Relaxed point defects in YAl3N4 (Cm)

Each is one defect in a periodic cell, named by the atoms that it adds and removes. Nearby atoms may have rearranged, and its site needn't be the most stable one. Unless it was free, the lattice is the bulk crystal's, which may come from another functional.

One Al vacancy (Al29N40Y10, net moment 1 μB), relaxed in r2SCAN:
79
Lattice="3.2117 -8.1756 5.0412 3.2117 8.1756 5.0412 1.0021 0 20.1869" pbc="T T T"
N 1.187 -1.722 3.91
N 1.187 1.722 3.91
Y 3.06 -1.625 5.056
Y 3.06 1.625 5.056
N 3.303 -6.488 6.344
N 3.303 6.488 6.344
N 3.294 -3.255 6.39
N 3.314 0 6.416
N 3.294 3.255 6.39
Al 1.804 -3.245 7.523
Al 1.804 3.245 7.523
Al 1.9 0 7.639
N 1.964 -1.663 8.582
N 1.964 1.663 8.582
N 4.524 -3.263 8.961
N 4.473 0 8.972
N 4.524 3.263 8.961
Al 3.562 -4.855 9.476
Al 3.611 -1.673 9.482
Al 3.611 1.673 9.482
Al 3.562 4.855 9.476
Y 6.379 0 10.092
N 3.23 -1.765 11.428
N 3.23 1.765 11.428
N 3.267 -4.97 11.56
N 3.267 4.97 11.56
Al 2.297 -3.378 12.136
N 0.812 0 12.052
Al 2.297 3.378 12.136
Al 2.881 0 12.315
Al 4.966 -1.734 12.4
Al 4.966 1.734 12.4
N 4.613 0 13.112
N 5.13 -3.282 13.516
N 5.13 3.282 13.516
N 1.407 0 13.562
Y 6.239 0 14.716
Y 3.671 -2.984 15.127
Y 3.671 2.984 15.127
Y 3.831 -6.599 15.384
Y 3.831 6.599 15.384
N 3.796 -4.766 16.382
N 3.971 -1.3 16.45
N 3.971 1.3 16.45
N 3.796 4.766 16.382
N 6.602 0 16.979
Al 5.581 -1.541 17.388
Al 5.581 1.541 17.388
Al 2.433 -1.507 17.519
Al 2.433 1.507 17.519
N 2.557 -3.176 18.477
N 2.557 3.176 18.477
N 2.504 0 18.646
N 4.966 -4.917 19.034
N 4.966 4.917 19.034
N 5.078 -1.622 19.254
N 5.078 1.622 19.254
Al 3.997 -6.489 19.505
Al 3.997 6.489 19.505
Al 4.147 -3.252 19.599
Al 4.147 3.252 19.599
Al 4.119 0 19.68
N 3.827 -6.574 21.555
N 3.754 -3.319 21.596
N 3.754 3.319 21.596
N 3.827 6.574 21.555
N 3.756 0 21.69
Al 2.781 -1.691 22.279
Al 2.781 1.691 22.279
Al 5.519 -3.364 22.556
Al 5.519 3.364 22.556
Al 5.412 0 22.741
N 5.553 -1.733 23.595
N 5.553 1.733 23.595
Y 4.272 -4.869 25.157
Y 4.272 4.869 25.157
Al 6.028 -3.233 27.27
Al 6.046 0 27.262
Al 6.028 3.233 27.27

One interstitial H atom (Al15HN20Y5, net moment 1 μB), relaxed in r2SCAN with the lattice free:
41
Lattice="6.0337 4.8899 0.1227 -3.3949 4.9004 -5.1189 -8.6852 1.6351 4.863" pbc="T T T"
N -3.334 6.613 -3.85
N 2.734 8.099 -3.681
N -0.481 8.123 -3.543
Al -1.655 6.593 -3.045
Al -1.484 9.8 -3.037
Al -4.754 6.559 -2.664
Al 1.314 8.144 -2.507
N -4.617 4.907 -1.657
N -4.597 8.181 -1.644
N 1.617 6.534 -1.478
N -2.01 3.318 -1.179
N -2.071 6.549 -1.179
N -2.085 9.789 -1.227
N 3.982 4.912 -1.012
Al -9.003 6.533 -0.909
Al -2.951 4.92 -0.652
Al -2.951 8.189 -0.662
Al 3.184 6.63 -0.377
Y -0.039 3.323 -0.142
Y -6.224 4.991 -0.081
Y -0.085 6.553 -0.082
Y -6.193 8.049 -0.093
Y 5.994 4.876 0.118
N -9.646 6.553 1.036
N -5.777 3.295 1.14
N -5.379 6.526 1.184
N 0.233 4.909 1.258
H -8.617 6.564 1.264
N -3.103 1.653 1.449
N -2.959 4.857 1.39
N -2.977 8.267 1.418
Al -10.278 4.854 1.809
Al -3.762 6.543 1.948
Al -4.09 3.307 1.958
Al -7.245 3.326 2.288
Al -1.25 4.855 2.401
Al -6.416 6.549 2.677
N -7.019 4.9 3.341
N -1.221 6.547 3.315
N -4.67 3.251 3.79
Al -5.489 4.809 4.464

One interstitial Cu atom (Al24CuN32Y8, net moment 1 μB), relaxed in r2SCAN with the lattice free:
65
Lattice="2.7665 -6.5591 -4.9878 -2.6607 -6.5441 5.0251 -17.5969 0.1102 9.8673" pbc="T T T"
Al 1.326 -4.886 -2.501
N -2.065 -6.694 -1.184
Al -2.767 -8.374 -0.429
Al -2.67 -4.919 -0.399
Y -0.094 -6.449 -0.008
Y -0.169 -3.306 -0.025
N -5.847 -6.558 1.228
N -3.049 -11.452 1.506
N -3.051 -8.189 1.503
N -3.154 -4.912 1.482
N -3.07 -1.64 1.452
Al -3.986 -9.807 1.982
Al -4.133 -6.544 2.047
Al -4.136 -3.279 2.04
Al -7.357 -6.53 2.365
Al -7.346 -3.268 2.38
Al -1.288 -8.153 2.487
Al -6.507 -9.761 2.806
N -6.976 -11.5 3.426
N -7.145 -8.126 3.445
N -7.203 -4.907 3.387
N -7.119 -1.744 3.497
N -4.831 -9.703 3.805
N -10.815 -8.04 3.814
N -4.62 -6.507 3.92
N -10.752 -4.767 3.863
N -4.611 -3.319 3.918
Al -11.739 -6.393 4.257
Al -5.536 -4.905 4.4
Al -5.541 -8.031 4.516
Y -8.874 -1.64 4.84
Y -8.739 -11.461 4.873
Y -8.842 -8.201 4.862
Y -14.796 -6.416 4.878
Y -8.801 -4.934 4.939
N -12.37 -6.369 6.135
N -12.42 -3.132 6.13
N -14.706 -8.108 6.176
N -8.354 -6.616 6.212
N -14.908 -4.762 6.203
N -8.441 -3.25 6.191
N -8.512 -9.826 6.251
N -11.826 -9.665 6.452
Al -13.005 -8.063 6.935
Al -13.24 -4.666 6.935
Al -13.069 -1.493 6.898
Al -12.823 -11.32 7.011
Al -6.658 -6.573 6.971
Cu -10.992 -5.548 7.06
Al -16.137 -8.072 7.33
Al -9.11 -6.703 7.855
N -16 -9.719 8.227
N -16.077 -6.44 8.352
N -16.123 -3.123 8.37
N -13.507 -8.034 8.816
N -13.55 -4.741 8.856
Al -14.428 -9.703 9.335
Al -14.426 -6.421 9.371
Al -14.471 -3.117 9.385
Y -17.444 -9.658 9.892
N -17.466 -7.971 11.201
N -17.248 -4.752 11.239
N -14.593 -6.437 11.426
Al -18.842 -4.773 12.27
N -18.765 -6.377 13.239

One interstitial S atom (Al24N32SY8), relaxed in r2SCAN with the lattice free:
65
Lattice="2.7154 -6.6422 -5.0719 -2.6739 -6.5662 4.9953 -17.3867 0.1136 9.9701" pbc="T T T"
Al 1.345 -8.312 -2.592
N -2.095 -6.597 -1.168
Al -2.803 -8.387 -0.524
Al -2.818 -4.817 -0.485
Y 0.012 -9.921 -0.053
Y -0.109 -6.591 -0.062
Y -0.029 -3.308 -0.065
N -5.774 -6.587 1.256
N -3.018 -11.514 1.432
N -3.085 -8.271 1.42
N -3.089 -4.897 1.457
N -3.093 -1.655 1.49
Al -4.096 -9.883 1.99
Al -4.062 -6.578 2.054
Al -4.118 -3.28 2.053
Al -7.225 -9.811 2.392
Al -1.322 -8.258 2.359
Al -7.272 -6.558 2.393
Al -1.311 -4.923 2.404
Al -7.28 -3.301 2.44
N -7.126 -8.19 3.401
N -7.177 -4.943 3.439
N -7.006 -11.407 3.453
N -7.035 -1.705 3.476
N -10.594 -8.209 3.741
N -10.707 -4.933 3.818
N -4.616 -9.817 3.864
N -4.569 -6.554 3.936
N -4.62 -3.316 3.929
Al -11.601 -6.63 4.081
Al -5.488 -8.176 4.417
Al -5.521 -4.947 4.436
Y -8.685 -11.513 4.883
Y -8.712 -1.555 4.892
Y -8.707 -8.186 4.955
Y -14.535 -6.528 4.982
Y -8.798 -4.922 4.999
N -12.244 -7 5.811
N -14.642 -8.267 6.231
N -8.496 -9.875 6.267
N -8.288 -6.555 6.268
N -14.482 -4.835 6.324
N -8.513 -3.21 6.269
N -11.805 -3.078 6.436
N -11.8 -9.864 6.456
S -11.347 -6.07 6.928
Al -12.771 -11.491 6.956
Al -12.936 -8.346 6.953
Al -6.625 -6.543 7.003
Al -12.778 -1.496 6.975
Al -12.923 -4.477 7.21
Al -15.984 -4.834 7.41
Al -9.245 -6.527 7.825
N -15.854 -9.854 8.354
N -15.903 -6.514 8.37
N -15.849 -3.164 8.376
N -13.375 -8.158 8.838
N -13.436 -4.748 9.013
Al -14.243 -9.816 9.377
Al -14.265 -6.478 9.399
Al -14.274 -3.124 9.49
N -17.189 -8.121 11.217
N -17.198 -4.845 11.247
N -14.466 -6.457 11.437
N -18.633 -6.493 13.212

One interstitial B atom (Al24BN32Y8, net moment 1 μB), relaxed in r2SCAN with the lattice free:
65
Lattice="2.6646 -6.5326 -5.1262 -2.6646 -6.5327 5.1262 -17.1407 -0.0001 10.1854" pbc="T T T"
Al 1.343 -8.161 -2.652
Al 1.343 -4.926 -2.652
N -1.983 -6.543 -1.13
Al -2.803 -8.228 -0.566
Al -2.803 -4.859 -0.566
Y -0.023 -9.886 -0.058
Y -0.023 -3.201 -0.058
Y -0.052 -6.543 -0.039
N -3.108 -8.213 1.428
N -5.749 -6.543 1.38
N -3.108 -4.874 1.428
N -3.056 -11.445 1.475
N -3.056 -1.642 1.475
Al -4.068 -9.835 2.081
Al -4.026 -6.543 2.112
Al -4.068 -3.252 2.081
Al -1.349 -8.222 2.35
Al -1.349 -4.864 2.35
Al -7.241 -6.543 2.49
Al -7.206 -3.28 2.514
N -7.14 -8.161 3.525
N -7.14 -4.926 3.525
N -7.056 -11.389 3.564
N -7.056 -1.698 3.564
N -10.492 -8.237 3.732
N -10.492 -4.85 3.732
Al -11.358 -6.543 3.938
N -4.6 -9.778 3.971
N -4.525 -6.543 4.019
N -4.6 -3.308 3.971
Al -5.489 -8.149 4.527
Al -5.489 -4.938 4.527
Y -14.308 -6.543 5.007
Y -8.604 -11.44 5.129
Y -8.724 -8.127 5.119
Y -8.724 -4.96 5.119
Y -8.604 -1.646 5.129
B -11.421 -6.543 5.977
N -14.297 -8.138 6.438
N -14.297 -4.949 6.438
N -8.442 -9.78 6.459
N -11.628 -9.733 6.549
N -8.356 -6.543 6.527
N -11.628 -3.353 6.549
N -8.442 -3.307 6.459
Al -12.587 -11.382 7.058
Al -12.587 -1.705 7.058
Al -6.668 -6.543 7.225
Al -12.702 -8.269 7.344
N -11.642 -6.543 7.318
Al -12.702 -4.818 7.344
Al -9.871 -3.274 7.64
Al -9.65 -6.543 7.844
N -15.687 -9.829 8.502
N -15.687 -3.258 8.502
N -15.677 -6.543 8.558
N -13.227 -8.225 9.168
N -13.227 -4.862 9.168
Al -14.087 -9.865 9.552
Al -14.081 -6.543 9.624
Al -14.087 -3.222 9.552
N -16.974 -8.233 11.429
N -16.974 -4.854 11.429
N -14.315 -6.543 11.643
N -18.386 -6.543 13.375

One interstitial Ag atom (AgAl24N32Y8, net moment 1 μB), relaxed in r2SCAN with the lattice free:
65
Lattice="2.7421 -6.5379 -5.0078 -2.7421 -6.5376 5.0072 -1.2911 -0.0013 -20.1569" pbc="T T T"
N 0.187 -6.561 -21.683
Y -1.223 -9.79 -20.194
N -1.422 -11.444 -18.872
N -1.205 -8.118 -18.864
N -1.205 -1.695 -18.864
N -0.954 -4.906 -18.783
N 1.701 -6.575 -18.606
Al 0.519 -8.181 -18.125
Al 0.707 -4.907 -18.041
Al -2.582 -4.906 -17.784
N -2.496 -6.516 -16.835
N -2.495 -3.297 -16.834
N -2.555 -9.79 -16.675
N 0.02 -8.181 -16.225
N 0.12 -4.907 -16.128
Al -0.925 -6.534 -15.756
Al -0.924 -3.28 -15.754
Al -0.895 -9.795 -15.659
Y -3.964 -6.561 -15.186
N -1.639 -6.509 -13.926
N -1.637 -3.305 -13.924
N -1.041 -9.776 -13.598
Ag -0.078 -4.916 -13.31
Al -2.224 -8.17 -13.117
Al -2.519 -4.905 -13.102
Al 1.686 -6.615 -12.191
N 1.017 -8.242 -11.577
N 1.202 -4.905 -11.488
N -2.722 -8.17 -11.218
N -2.75 -4.906 -11.189
Al -3.637 -6.555 -10.652
Y -0.575 -11.443 -10.157
Y -0.722 -8.19 -10.196
Y -0.661 -4.905 -10.224
Y -0.722 -1.621 -10.195
N -0.278 -9.787 -8.827
N -0.435 -6.544 -8.834
N -0.435 -3.267 -8.834
Al 1.283 -6.535 -8.002
Al -1.934 -6.549 -7.68
Al -1.934 -3.263 -7.68
Al -1.057 -9.735 -7.184
N -1.749 -4.906 -6.691
N -1.726 -8.107 -6.57
N 0.617 -9.669 -6.225
N 0.801 -6.503 -6.129
N 0.801 -3.309 -6.129
Al -0.099 -4.906 -5.649
Al -0.12 -8.01 -5.503
Al -0.12 -1.801 -5.502
Al 0.053 -11.443 -5.376
N -3.019 -6.561 -3.819
N -0.379 -8.174 -3.558
N -0.379 -1.637 -3.558
N -0.458 -11.443 -3.508
N -0.43 -4.905 -3.545
Al -1.316 -6.567 -3.056
Al -1.316 -3.244 -3.055
Al -1.459 -9.814 -2.994
Al 1.393 -8.179 -2.572
Al 1.279 -4.905 -2.531
N -2.124 -6.68 -1.217
Y -0.146 -6.471 -0.027
Y -0.146 -3.339 -0.027
Al -1.349 -8.17 2.435
